Relaxed structures from a DFT study of the ligand transfer F* + AlCl(CH3)2 → CH3* + AlFCl(CH3), which hands CH3 to a top Al atom (originally bonded to 5 F) on amorphous AlF3

They can include metastable forms and reference structures, such as a clean host or a free molecule. Learned potentials proposed many of the starting structures, and made any amorphous part.

A slab (Al27C2ClF78H6), relaxed in r2SCAN+rVV10 with the first 46 atoms held:
114
Lattice="11.8 0 0 0 11.8 0 0 0 27.5" pbc="T T F"
F 4.232 4.825 6
F 7.532 1.779 6.13
F 10.342 5.325 6.443
F 2.016 9.974 6.829
F 7.903 9.888 6.899
Al 4.697 4.267 7.444
F 6.122 3.341 7.53
Al 11.364 5.458 7.707
F 3.71 11.646 7.723
Al 7.35 1.844 7.753
F 1.009 4.67 7.779
F 11.747 7.155 7.963
F 8.115 0.281 8.149
F 3.412 3.431 8.271
Al 2.283 10.611 8.316
F 5.844 1.202 8.478
F 8.47 3.032 8.482
Al 7.776 10.323 8.475
F 5.192 5.487 8.572
F 8.336 5.902 8.649
F 10.634 9.55 8.709
F 6.002 10.549 8.81
F 1.229 0.101 8.916
F 10.462 4.67 9.047
F 7.917 8.578 9.028
F 1.334 9.37 9.172
Al 4.735 11.797 9.189
F 10.519 0.716 9.45
Al 11.653 8.364 9.37
F 3.644 1.397 9.634
Al 8.75 4.389 9.651
F 3.485 10.546 9.693
F 10.215 7.314 9.765
F 1.349 2.265 10.023
F 6.98 4.283 10.031
F 1.316 7.132 9.981
Al 8.42 7.184 9.966
Al 3.026 3.008 10.056
Al 0.193 0.911 10.196
F 8.186 10.702 10.195
F 4.612 3.821 10.345
F 2.213 4.594 10.252
F 6.625 6.798 10.317
F 7.722 1.379 10.414
Al 5.566 5.362 10.387
F 4.015 6.357 10.532
F 5.337 0.158 10.865
F 8.842 5.679 10.896
F 9.329 3.325 10.969
F 11.471 8.972 11.107
Al 2.314 6.24 11.168
F 0.52 11.402 11.345
Al 8.466 0.212 11.353
F 8.635 8.219 11.43
F 11.288 1.861 11.614
F 3.107 2.346 11.763
F 9.909 11.071 11.813
F 0.717 5.909 11.88
F 5.366 9.789 12.058
F 5.819 5.074 12.156
F 2.449 7.667 12.279
Al 11.375 10.153 12.407
Al 10.031 2.869 12.548
F 3.05 5.283 12.548
F 7.207 11.542 12.482
F 9.003 1.436 12.589
F 11.125 4.211 12.558
F 5.294 7.402 12.636
Al 5.404 11.498 12.593
F 10.209 6.666 12.77
F 3.58 11.704 12.784
F 7.624 6.574 12.878
F 1.099 9.587 13.079
F 5.254 1.42 13.158
Al 8.87 7.849 13.174
F 10.155 9.127 13.348
Al 3.441 1.615 13.379
Al 11.651 5.739 13.393
F 1.598 1.391 13.541
F 7.46 8.955 13.524
F 8.956 3.882 13.648
Al 6.068 6.112 13.634
Al 5.546 8.891 13.628
F 11.375 11.403 13.797
F 3.423 3.291 13.911
F 0.501 7.269 13.987
Al 2.069 8.272 14.012
F 3.788 8.952 13.956
F 10.874 2.211 14.086
F 1.211 4.769 14.14
F 5.611 10.634 14.201
Al 2.983 4.986 14.343
F 4.737 5.31 14.433
Al 0.229 1.015 14.51
F 7.132 5.174 14.719
F 2.773 6.714 14.691
F 10.672 5.29 14.807
F 8.912 7.006 14.821
F 5.938 7.573 14.815
Al 8.896 5.161 14.994
F 3.523 1.197 15.123
H 6.071 2.909 15.193
F 1.726 9.032 15.457
F 0.539 0.97 16.1
C 5.935 2.509 16.2
H 6.517 1.583 16.258
Cl 2.878 4.172 16.499
F 8.886 4.553 16.516
Al 4.078 2.135 16.621
H 6.398 3.218 16.89
H 2.254 1.078 18.048
C 3.323 1.261 18.165
H 3.802 0.295 18.35
H 3.457 1.863 19.067

A slab (Al27C2ClF78H6), relaxed in r2SCAN+rVV10 with the first 46 atoms held:
114
Lattice="11.8 0 0 0 11.8 0 0 0 27.5" pbc="T T F"
F 4.232 4.825 6
F 7.532 1.779 6.13
F 10.342 5.325 6.443
F 2.016 9.974 6.829
F 7.903 9.888 6.899
Al 4.697 4.267 7.444
F 6.122 3.341 7.53
Al 11.364 5.458 7.707
F 3.71 11.646 7.723
Al 7.35 1.844 7.753
F 1.009 4.67 7.779
F 11.747 7.155 7.963
F 8.115 0.281 8.149
F 3.412 3.431 8.271
Al 2.283 10.611 8.316
F 5.844 1.202 8.478
F 8.47 3.032 8.482
Al 7.776 10.323 8.475
F 5.192 5.487 8.572
F 8.336 5.902 8.649
F 10.634 9.55 8.709
F 6.002 10.549 8.81
F 1.229 0.101 8.916
F 10.462 4.67 9.047
F 7.917 8.578 9.028
F 1.334 9.37 9.172
Al 4.735 11.797 9.189
F 10.519 0.716 9.45
Al 11.653 8.364 9.37
F 3.644 1.397 9.634
Al 8.75 4.389 9.651
F 3.485 10.546 9.693
F 10.215 7.314 9.765
F 1.349 2.265 10.023
F 6.98 4.283 10.031
F 1.316 7.132 9.981
Al 8.42 7.184 9.966
Al 3.026 3.008 10.056
Al 0.193 0.911 10.196
F 8.186 10.702 10.195
F 4.612 3.821 10.345
F 2.213 4.594 10.252
F 6.625 6.798 10.317
F 7.722 1.379 10.414
Al 5.566 5.362 10.387
F 4.015 6.357 10.532
F 5.336 0.158 10.865
F 8.842 5.679 10.895
F 9.329 3.325 10.97
F 11.471 8.972 11.106
Al 2.314 6.239 11.167
F 0.52 11.402 11.345
Al 8.466 0.212 11.354
F 8.635 8.22 11.43
F 11.288 1.861 11.614
F 3.107 2.346 11.764
F 9.909 11.072 11.814
F 0.717 5.907 11.88
F 5.365 9.789 12.058
F 5.819 5.074 12.156
F 2.45 7.667 12.276
Al 11.375 10.153 12.407
Al 10.032 2.868 12.549
F 3.05 5.283 12.546
F 7.206 11.542 12.482
F 9.002 1.436 12.59
F 11.126 4.21 12.56
F 5.292 7.403 12.635
Al 5.404 11.498 12.593
F 10.208 6.665 12.769
F 3.58 11.704 12.786
F 7.624 6.576 12.876
F 1.099 9.587 13.078
F 5.254 1.42 13.157
Al 8.87 7.85 13.174
F 10.155 9.128 13.347
Al 3.441 1.616 13.381
Al 11.651 5.738 13.393
F 1.599 1.392 13.542
F 7.459 8.956 13.523
Al 6.068 6.114 13.633
Al 5.544 8.892 13.628
F 8.957 3.881 13.651
F 11.377 11.402 13.798
F 3.423 3.292 13.911
F 0.501 7.268 13.983
Al 2.068 8.271 14.009
F 3.786 8.953 13.957
F 10.877 2.209 14.087
F 1.211 4.769 14.14
F 5.61 10.634 14.202
Al 2.984 4.988 14.342
F 4.738 5.311 14.431
Al 0.232 1.014 14.512
F 7.133 5.178 14.719
F 2.774 6.715 14.69
F 10.673 5.291 14.808
F 8.912 7.008 14.82
F 5.937 7.575 14.815
Al 8.896 5.163 14.994
F 3.526 1.203 15.127
H 6.081 2.912 15.156
F 1.718 9.024 15.455
F 0.547 0.966 16.1
H 6.534 1.594 16.227
C 5.952 2.521 16.167
Cl 2.886 4.178 16.499
F 8.884 4.559 16.517
Al 4.1 2.151 16.612
H 6.424 3.232 16.848
H 2.299 1.158 18.119
C 3.381 1.285 18.177
H 3.82 0.293 18.316
H 3.599 1.861 19.081

A slab (Al26CF77H3), relaxed in r2SCAN+rVV10 with the first 46 atoms held:
107
Lattice="11.8 0 0 0 11.8 0 0 0 27.5" pbc="T T F"
F 4.232 4.825 6
F 7.532 1.779 6.13
F 10.342 5.325 6.443
F 2.016 9.974 6.829
F 7.903 9.888 6.899
Al 4.697 4.267 7.444
F 6.122 3.341 7.53
Al 11.364 5.458 7.707
F 3.71 11.646 7.723
Al 7.35 1.844 7.753
F 1.009 4.67 7.779
F 11.747 7.155 7.963
F 8.115 0.281 8.149
F 3.412 3.431 8.271
Al 2.283 10.611 8.316
F 5.844 1.202 8.478
F 8.47 3.032 8.482
Al 7.776 10.323 8.475
F 5.192 5.487 8.572
F 8.336 5.902 8.649
F 10.634 9.55 8.709
F 6.002 10.549 8.81
F 1.229 0.101 8.916
F 10.462 4.67 9.047
F 7.917 8.578 9.028
F 1.334 9.37 9.172
Al 4.735 11.797 9.189
F 10.519 0.716 9.45
Al 11.653 8.364 9.37
F 3.644 1.397 9.634
Al 8.75 4.389 9.651
F 3.485 10.546 9.693
F 10.215 7.314 9.765
F 1.349 2.265 10.023
F 6.98 4.283 10.031
F 1.316 7.132 9.981
Al 8.42 7.184 9.966
Al 3.026 3.008 10.056
Al 0.193 0.911 10.196
F 8.186 10.702 10.195
F 4.612 3.821 10.345
F 2.213 4.594 10.252
F 6.625 6.798 10.317
F 7.722 1.379 10.414
Al 5.566 5.362 10.387
F 4.015 6.357 10.532
F 5.32 0.177 10.88
F 8.839 5.69 10.892
F 9.294 3.353 11.009
Al 2.308 6.22 11.117
F 11.462 8.988 11.113
F 0.518 11.39 11.335
Al 8.425 0.207 11.389
F 8.628 8.206 11.448
F 11.196 1.863 11.517
F 3.24 2.468 11.796
F 0.757 5.856 11.903
F 9.887 11.082 11.89
F 5.311 9.753 12.054
F 5.817 5.042 12.155
F 2.488 7.557 12.306
F 3.099 5.127 12.424
Al 11.394 10.168 12.443
F 7.106 11.57 12.494
F 8.935 1.436 12.611
Al 10.041 2.815 12.581
F 11.136 4.18 12.567
F 5.276 7.339 12.645
Al 5.286 11.469 12.601
F 3.436 11.675 12.551
F 10.228 6.652 12.769
F 7.616 6.546 12.889
F 1.352 1.74 13.044
F 1.112 9.48 13.08
Al 8.874 7.819 13.19
Al 3.154 1.523 13.321
F 4.978 1.288 13.429
Al 11.632 5.689 13.392
F 10.158 9.113 13.371
F 7.422 8.916 13.539
Al 6.078 6.05 13.645
Al 5.529 8.84 13.619
F 8.985 3.851 13.694
F 11.602 11.405 13.802
F 10.922 2.111 14.011
F 0.531 7.184 14.008
Al 2.066 8.199 14.022
F 3.769 8.866 13.968
Al 2.994 4.91 14.115
F 1.249 4.704 14.177
F 5.519 10.58 14.195
F 3.228 3.142 14.251
F 4.719 5.138 14.412
Al 0.519 1.059 14.487
F 2.39 0.713 14.735
F 7.117 5.11 14.728
F 2.813 6.563 14.67
F 10.705 5.27 14.829
F 8.913 6.969 14.822
F 5.898 7.491 14.819
Al 8.909 5.092 15.09
F 1.753 8.87 15.512
F 0.279 1.241 16.1
C 8.923 4.437 16.897
H 9.449 3.479 16.953
H 7.929 4.29 17.321
H 9.466 5.12 17.556
